Relaxed structures: Zr3Pb on amorphous Al2O3

The learned potential PET-MAD made the oxide and the electrode by melting and quenching. DFT then relaxed the atoms toward forces of 0.1 eV/Å.

A periodic stack of oxide and electrode (Al58O87Pb12Zr36), relaxed in r2SCAN:
193
Lattice="10.5 0 0 0 10.5 0 0 0 26.732" pbc="T T T"
Al 0.592 0.49 0.101
Al 8.791 8.795 0.093
O 6.3 3.504 0.299
Al 2.882 6.044 0.306
O 3.631 4.338 0.353
O 9.08 4.695 0.374
O 6.351 5.988 0.525
O 4.186 1.39 0.555
Al 5.945 1.805 0.629
Al 3.028 2.71 0.821
Al 3.746 10.127 0.834
O 1.945 9.928 0.881
Al 7.424 4.694 1.129
O 1.251 6.088 1.093
Al 1.263 8.108 1.131
Al 5.846 7.687 1.196
O 9.979 8.317 1.429
O 4.111 6.879 1.456
Al 10.256 5.336 1.557
O 10.477 1.177 1.755
O 5.136 9.494 1.779
O 6.316 1.461 2.31
O 2.567 2.603 2.527
O 9.034 6.204 2.471
O 8.255 9.799 2.536
O 6.844 7.672 2.649
Al 0.777 2.431 2.72
O 0.378 4.151 2.69
O 7.494 4.133 2.778
O 2.05 7.976 2.777
Al 8.701 8.016 2.84
Al 6.497 10.201 2.812
Al 3.434 6.817 3.103
Al 9.496 0.492 3.247
O 2.831 5.22 3.573
Al 6.798 2.704 3.656
Al 8.262 5.437 3.934
O 8.161 1.482 4.011
Al 3.256 3.501 3.982
O 0.245 1.596 4.147
O 4.928 2.971 4.292
Al 1.016 5.065 4.278
Al 1.254 8.493 4.253
O 10.307 9.512 4.265
O 4.483 7.47 4.38
O 6.206 9.576 4.416
O 8.505 7.438 4.55
Al 6.402 7.671 4.467
O 6.615 5.842 4.681
O 9.777 4.989 4.851
O 1.157 6.832 4.992
O 1.733 3.548 5.058
O 2.434 9.376 5.224
O 7.42 3.429 5.285
Al 0.725 2.16 5.743
Al 3.73 8.291 5.728
Al 8.102 1.793 5.816
Al 4.96 2.436 6.136
Al 6.619 4.787 6.103
Al 10.064 9.885 6.088
O 6.32 1.26 6.198
O 3.386 1.655 6.194
Al 6.433 9.94 6.177
O 8.478 0.055 6.269
O 6.827 8.125 6.303
Al 8.421 7.364 6.359
O 0.886 0.533 6.517
O 9.672 2.771 6.462
Al 2.717 0.123 6.649
Al 9.592 4.565 6.574
O 4.572 9.489 6.72
O 8.131 5.604 6.838
Al 1.101 6.981 6.848
O 10.08 8.185 6.811
O 5.332 3.986 6.893
O 2.84 7.423 6.987
O 0.392 5.457 7.426
Zr 4.017 8.313 8.664
Pb 6.956 9.044 9.402
Pb 5.568 1.36 9.483
Pb 3.696 5.535 9.548
Zr 0.752 5.429 9.728
Pb 2.391 10.408 9.669
Pb 0.158 2.432 9.813
Zr 10.267 8.494 9.863
Zr 6.274 4.174 10.208
Pb 8.368 6.276 10.288
Zr 3.15 2.766 10.351
Zr 8.271 0.984 10.686
Zr 5.461 7.21 11.389
Zr 2.493 7.8 11.525
Zr 4.983 10.002 11.961
Zr 0.513 0.131 12.053
Zr 8.976 3.683 12.291
Zr 8.177 8.796 12.351
Zr 6.073 2.427 12.474
Zr 3.888 4.874 12.598
Zr 10.451 6.726 12.578
Zr 1.256 3.793 12.726
Zr 6.998 5.47 12.873
Pb 3.174 1.594 13.108
Zr 8.391 1.002 13.81
Zr 2.993 9.278 14.367
Zr 10.284 9.057 14.62
Zr 5.036 6.815 14.68
Zr 0.776 1.348 15.063
Zr 1.908 6.476 15.103
Zr 6.589 9.179 15.113
Zr 8.631 6.492 15.193
Zr 5.486 1.214 15.29
Zr 6.617 3.881 15.281
Zr 10.262 4.074 15.347
Zr 3.039 3.556 15.414
Zr 8.774 1.224 16.788
Pb 3.143 1.079 17.232
Zr 3.951 8.462 17.32
Pb 4.047 5.433 17.373
Pb 8.854 8.541 17.368
Zr 0.974 9.592 17.462
Zr 0.602 6.107 17.709
Pb 8.422 4.33 17.823
Zr 6.539 6.894 17.788
Zr 0.725 2.823 18.005
Zr 5.561 2.855 18.102
Pb 6.323 10.356 18.105
Al 9.971 0.66 19.522
O 3.284 8.525 19.458
O 0.804 9.907 19.566
O 1.583 5.218 19.757
O 0.252 2.26 20.013
O 6.512 7.085 19.951
Al 4.783 7.717 20.063
O 5.798 3.117 20.249
Al 0.235 6.211 20.463
Al 2.004 9.107 20.511
O 4.306 5.901 20.611
Al 5.598 4.742 20.941
O 9.143 0.044 20.993
Al 2.782 5.027 21.034
O 9.373 7.201 21.11
Al 7.634 6.9 21.246
O 1.492 7.504 21.209
Al 0.516 3.04 21.535
O 4.934 8.912 21.515
O 6.816 0.648 21.624
O 2.296 3.357 21.612
Al 9.287 8.932 21.677
Al 5.873 2.121 21.787
O 0.049 4.81 21.902
O 6.942 5.431 21.962
O 2.267 10.148 21.972
O 7.64 8.407 22.205
Al 6.411 9.609 22.319
Al 8.439 1.204 22.39
O 4.768 3.864 22.377
O 4.407 1.24 22.461
O 10.222 1.787 22.598
O 7.359 2.785 22.701
Al 3.914 9.896 22.694
Al 3.321 2.569 22.84
O 2.938 5.745 22.769
Al 2.073 7.261 22.829
O 10.462 9.291 22.902
Al 0.896 0.357 23.216
Al 7.217 4.399 23.412
Al 10.395 5.381 23.566
O 1.991 1.68 23.714
O 3.11 8.426 23.656
O 8.202 0.217 23.84
Al 4.185 4.961 23.822
O 0.671 6.942 23.837
O 5.499 9.684 23.846
O 8.737 4.963 24.156
O 3.304 3.562 24.429
Al 0.073 8.584 24.528
O 5.862 4.751 24.556
O 0.557 4.233 24.828
Al 1.742 2.912 24.94
O 0.847 10.183 25.018
Al 3.485 7.978 25.289
Al 8.332 0.889 25.415
O 4.019 6.211 25.424
O 9.013 2.413 25.538
Al 9.406 4.015 25.528
O 9.398 7.892 25.517
Al 6.002 9.695 25.535
O 6.632 0.771 26.096
O 4.357 9.258 26.104
Al 5.306 4.891 26.288
O 2.167 7.654 26.353
O 1.62 2.17 26.55
O 9.309 10.453 26.551
O 6.951 8.615 26.659

A periodic stack of oxide and electrode (Al58O87Pb12Zr36), relaxed in r2SCAN:
193
Lattice="10.5 0 0 0 10.5 0 0 0 26.3354" pbc="T T T"
O 6.174 10.228 0.214
O 7.152 4.111 0.316
O 10.447 7.444 0.287
Al 6.106 8.508 0.288
Al 5.448 4.04 0.436
O 0.662 1.565 0.671
Al 2.678 5.36 0.815
O 7.787 8.051 0.776
Al 0.886 3.36 0.938
Al 6.05 1.211 1.05
O 4.579 8.102 1.066
O 1.403 9.266 1.328
Al 8.206 3.49 1.526
O 7.773 1.686 1.591
O 2.534 3.642 1.59
O 9.955 3.766 1.891
Al 1.33 0.434 1.969
O 1.972 6.422 2.047
Al 0.673 7.662 2.046
O 5.089 4.033 2.225
O 5.111 1.419 2.568
O 6.391 6.841 2.589
Al 8.026 7.593 2.576
Al 8.59 0.566 2.741
Al 3.695 2.817 2.684
O 9.609 6.74 2.652
Al 4.795 7.657 2.722
O 2.688 1.112 2.811
O 7.88 4.554 2.898
O 10.371 0.555 3.007
O 8.052 9.372 3.039
Al 6.215 5.114 3.075
Al 9.672 5.021 3.405
Al 4.117 0.31 3.512
O 4.037 6.356 3.602
O 4.662 9.122 3.777
Al 2.174 6.397 3.877
O 1.187 7.963 3.874
O 0.938 5.002 4.011
O 8.352 1.246 4.319
O 3.205 3.328 4.401
O 7.944 7.388 4.702
O 6.098 5.219 4.801
Al 10.253 0.861 4.874
Al 8.045 9.114 4.853
Al 1.551 3.764 5.138
O 4.111 0.91 5.162
O 9.001 4.776 5.203
O 0.206 2.581 5.316
O 9.615 9.654 5.343
O 1.355 0.021 5.407
Al 4.541 5.959 5.445
Al 0.701 8.815 5.375
Al 7.599 5.864 5.525
O 6.642 10.015 5.539
O 2.795 6.389 5.579
Al 5.088 9.024 5.599
Al 7.224 1.275 5.683
Al 4.243 2.659 5.761
O 6.037 2.549 5.995
O 5.415 7.382 6.175
Al 2.801 0.419 6.388
Al 9.446 3.436 6.428
O 3.562 9.262 6.423
O 4.474 4.387 6.592
O 8.57 1.818 6.69
O 1.528 4.516 6.747
O 0.697 7.691 6.76
O 2.946 2.184 6.997
Al 1.858 6.294 7.071
O 7.115 5.539 7.222
Al 6.126 3.893 7.389
Zr 3.009 3.985 8.308
Zr 6.025 7.063 8.451
Zr 3.271 8.99 8.482
Pb 7.92 9.394 8.682
Zr 8.226 2.065 8.777
Zr 0.351 7.986 8.917
Zr 8.401 5.031 9.046
Pb 5.368 0.69 9.081
Zr 2.358 1.101 9.229
Pb 0.391 3.189 9.821
Zr 3.136 6.536 9.822
Zr 5.735 3.358 10.279
Zr 9.99 0.23 10.445
Zr 8.533 7.738 11.049
Zr 5.112 8.678 10.984
Zr 0.554 5.779 11.33
Zr 6.2 5.858 11.429
Zr 1.696 9.001 11.515
Zr 7.247 0.544 11.742
Zr 8.563 3.396 11.747
Zr 3.919 0.806 11.941
Zr 3.016 3.853 11.958
Zr 0.829 1.605 12.731
Pb 3.418 6.795 12.802
Pb 9.607 9.605 13.265
Zr 5.914 3.283 13.37
Pb 8.716 6.018 13.444
Zr 6.276 8.129 13.598
Zr 0.484 4.116 14.405
Zr 0.902 7.308 14.386
Pb 5.798 0.502 14.499
Zr 3.226 9.376 14.465
Zr 8.581 1.85 14.565
Zr 3.032 2.267 14.69
Zr 4.098 5.029 15.083
Zr 0.61 0.318 15.691
Zr 8.379 8.404 15.685
Zr 7.592 4.684 15.757
Pb 5.741 6.999 16.514
Pb 2.705 7.545 16.826
Zr 5.987 2.484 16.975
Pb 10.022 6.251 17.062
Zr 9.926 3.037 17.173
Zr 2.127 4.442 17.175
Pb 8.521 0.34 17.334
Zr 5.675 9.9 17.336
Pb 3.097 1.006 17.376
Zr 7.721 7.637 18.571
Al 7.779 4.046 18.799
O 9.331 3.181 19.239
O 6.375 2.88 19.322
O 2.41 5.005 19.275
Al 2.67 6.755 19.525
O 5.947 9.86 19.619
O 7.6 5.642 19.684
O 1.21 7.863 19.767
Al 6.716 1.071 19.863
Al 10.056 7.125 19.918
O 4.194 7.508 20.078
O 1.369 2.448 20.153
O 8.866 8.467 20.227
Al 10.089 1.98 20.349
O 0.269 0.104 20.389
O 8.38 0.943 20.521
Al 1.541 9.405 20.538
O 3.158 10.167 20.495
Al 2.303 3.91 20.629
Al 4.644 9.127 20.56
O 3.758 2.843 20.66
Al 2.709 1.392 20.809
Al 9.21 9.99 20.995
Al 5.463 3.286 21.111
O 5.247 5.24 21.219
Al 7.005 5.423 21.314
O 5.827 1.43 21.404
O 2.531 6.355 21.449
O 10.162 6.484 21.586
O 7.305 3.724 21.687
Al 4.253 6.625 21.844
O 10.066 2.573 22.052
O 1.363 8.82 22.228
Al 1.196 7.044 22.328
O 4.88 8.441 22.264
O 1.937 1.02 22.417
O 2.072 3.902 22.429
O 7.522 6.559 22.525
Al 8.563 3.139 22.824
O 9.513 10.034 22.766
O 5.046 3.275 23.032
Al 5.903 1.747 23.13
Al 1.129 2.494 23.118
Al 9.329 6.146 23.241
Al 0.843 10.251 23.221
Al 3.54 4.068 23.525
O 7.645 1.688 23.626
O 3.974 5.878 23.596
O 9.091 4.511 23.707
O 6.898 9.429 23.723
Al 7.136 7.638 23.836
Al 5.028 9.444 23.782
O 0.582 6.486 23.865
Al 8.313 0.049 23.985
O 4.79 0.685 23.996
O 0.238 1.424 24.235
O 8.754 7.465 24.464
O 2.814 2.816 24.582
O 3.835 8.655 24.769
O 1.17 9.619 24.89
O 5.946 7.4 25.119
Al 4.158 6.836 25.155
Al 3.792 1.521 25.321
Al 0.88 6.404 25.555
O 9.151 10.104 25.562
Al 0.274 0.472 25.665
O 2.489 7.034 25.923
Al 9.09 8.309 25.969
Al 2.567 9.126 26.014
O 1.163 4.793 26.218
O 3.032 0.323 26.293
O 5.08 2.34 26.316
O 4.266 5.272 26.257

A periodic stack of oxide and electrode (Al58O87Pb12Zr36), relaxed in r2SCAN:
193
Lattice="10.5 0 0 0 10.5 0 0 0 27.5634" pbc="T T T"
O 4.633 2.884 0.118
Al 1.498 8.3 0.056
O 7.952 9.678 0.149
Al 3.716 1.347 0.18
O 5.651 7.649 0.329
Al 9.342 5.432 0.41
O 5.082 0.064 0.465
Al 2.114 5.678 0.456
O 8.784 3.703 0.603
Al 4.407 8.938 0.602
Al 6.239 3.334 0.68
Al 6.754 0.152 1.002
O 7.156 1.86 0.985
O 8.245 6.563 0.967
O 9.85 0.823 1.058
O 0.447 5.274 1.061
Al 9.653 9.579 1.067
O 2.356 7.221 1.332
Al 6.647 6.632 1.5
O 1.048 9.461 1.527
Al 1.204 0.969 1.617
O 5.842 4.929 1.565
Al 8.972 2.224 1.67
O 3.11 1.446 2.018
O 2.665 4.638 2.003
O 0.439 2.646 2.257
O 4.001 9.053 2.329
Al 0.981 4.305 2.453
Al 4.319 4.859 2.564
O 9.332 8.94 2.723
O 6.716 9.982 2.664
Al 3.009 7.687 2.879
O 6.797 7.412 3.067
O 4.251 6.475 3.246
O 8.347 2.103 3.273
O 0.908 0.534 3.44
Al 3.74 2.102 3.541
Al 0.51 9.304 3.458
Al 5.11 9.834 3.494
Al 7.832 8.811 3.749
O 4.705 3.641 3.773
O 5.148 1.047 3.954
O 0.273 4.339 4.044
Al 0.594 2.179 4.073
O 1.811 8.126 4.085
Al 7.052 1.394 4.197
Al 5.566 7.095 4.299
O 2.328 2.686 4.52
O 5.097 8.676 4.763
O 7.83 10.406 4.885
O 10.235 9.218 5.091
O 6.05 5.697 5.217
O 6.845 2.667 5.443
O 7.968 7.638 5.405
Al 5.555 3.964 5.457
O 2.477 5.81 5.52
O 10.177 1.663 5.56
Al 10.361 4.976 5.617
Al 9.361 0.107 5.715
Al 2.542 4.086 5.771
Al 1.679 7.334 5.772
O 0.011 6.694 5.938
O 8.689 4.728 6.06
Al 9.449 8.072 6.27
Al 7.418 6.028 6.383
O 4.109 3.704 6.458
O 0.925 3.835 6.553
Al 7.869 3.3 6.808
Al 0.271 2.311 7.153
O 6.52 4.388 7.218
O 1.507 8.326 7.309
O 9.458 9.68 7.32
O 1.305 0.991 7.697
O 9.128 2.524 7.817
Al 0.715 9.813 8.148
Pb 6.035 0.996 8.479
Zr 4.974 3.709 8.494
Pb 7.792 6.675 9.171
Zr 1.674 7.473 9.422
Zr 2.625 1.29 9.482
Pb 2.181 4.48 9.483
Zr 8.408 9.727 9.5
Zr 9.044 2.046 9.995
Pb 4.048 9.283 10.188
Zr 4.666 6.282 10.517
Zr 9.967 4.855 10.889
Zr 6.906 4.294 11.123
Zr 0.751 9.948 11.123
Zr 6.007 1.009 11.44
Zr 9.64 7.458 11.525
Zr 4.066 3.291 11.649
Zr 0.972 2.626 11.827
Zr 6.761 8.32 11.954
Zr 2.134 5.875 12.322
Zr 8.453 0.267 12.523
Zr 3.144 0.736 12.935
Zr 3.94 8.221 13.074
Zr 4.898 5.413 13.447
Zr 8.581 3.156 13.474
Zr 7.729 6.015 13.678
Pb 1.127 8.39 13.905
Zr 0.205 0.953 14.109
Zr 5.654 2.449 14.082
Zr 0.005 5.468 14.185
Pb 5.953 10.036 14.42
Zr 2.524 3.489 14.503
Zr 8.817 8.557 14.664
Zr 2.89 6.38 15.533
Zr 5.888 7.377 15.888
Zr 8.141 1.23 15.983
Zr 5.943 4.366 16.015
Zr 3.118 9.565 15.977
Pb 3.717 1.867 16.781
Zr 8.745 5.925 16.893
Pb 0.312 0.138 16.979
Pb 0.835 4.539 16.991
Zr 5.813 10.07 17.497
Pb 8.419 8.861 17.716
Zr 0.936 7.819 17.786
Pb 6.436 2.491 18.405
Zr 3.471 4.438 18.368
Pb 3.977 7.656 18.371
Zr 6.318 5.552 18.794
O 8.498 5.496 19.168
Al 9.582 6.896 19.846
O 0.528 8.038 19.926
Al 9.542 4.216 19.954
O 2.435 3.987 20.196
O 10.394 2.657 20.315
O 0.087 5.487 20.599
Al 1.566 2.606 20.965
O 8.443 7.73 21.034
O 8.436 0.438 21.084
Al 4.786 4.911 21.055
O 6.426 5.873 21.08
O 1.954 0.969 21.25
O 8.365 3.646 21.289
Al 9.107 1.968 21.364
Al 1.728 5.267 21.407
Al 1.11 8.451 21.511
Al 8.668 9.384 21.727
O 3.473 5.833 21.835
O 2.725 8.994 21.923
Al 6.979 7.287 22.136
Al 7.226 4.647 22.152
Al 3.104 0.33 22.36
O 5.681 3.825 22.37
O 1.352 6.855 22.406
O 1.435 3.706 22.489
O 10.34 9.3 22.454
Al 3.483 7.48 22.685
O 5.276 7.732 22.666
O 3.632 2.054 22.919
O 7.351 8.997 22.892
O 9.599 1.947 23.075
O 7.693 5.981 23.292
O 4.277 10.157 23.525
Al 5.258 2.504 23.557
Al 5.735 9.192 23.61
O 6.728 1.595 23.944
Al 2.727 3.463 23.892
Al 10.433 3.251 24.028
O 10.112 5.016 23.995
Al 0.908 6.247 24.042
Al 0.03 9.323 24.226
Al 8.409 1.317 24.314
O 2.338 5.235 24.398
O 10.21 7.544 24.525
O 3.109 7.775 24.456
Al 8.831 6.29 24.711
O 1.417 2.58 24.825
O 4.349 3.47 24.775
O 1.49 10.132 24.821
O 9.054 10.171 24.932
Al 3.577 9.523 25.234
O 9.075 2.648 25.321
O 5.418 8.921 25.354
O 5.026 6.071 25.643
Al 3.16 6.312 25.599
O 7.745 7.557 25.638
Al 1.879 1.13 25.753
O 3.604 0.771 25.899
Al 6.014 7.433 26.099
O 9.018 5.314 26.223
Al 4.78 4.255 26.287
Al 8.664 8.952 26.267
Al 8.306 3.721 26.422
O 6.587 3.943 26.586
O 1.63 6.778 26.568
O 3.306 5.014 26.941
O 3.101 8.933 26.983
O 10.219 8.696 27.13
O 1.822 1.316 27.502
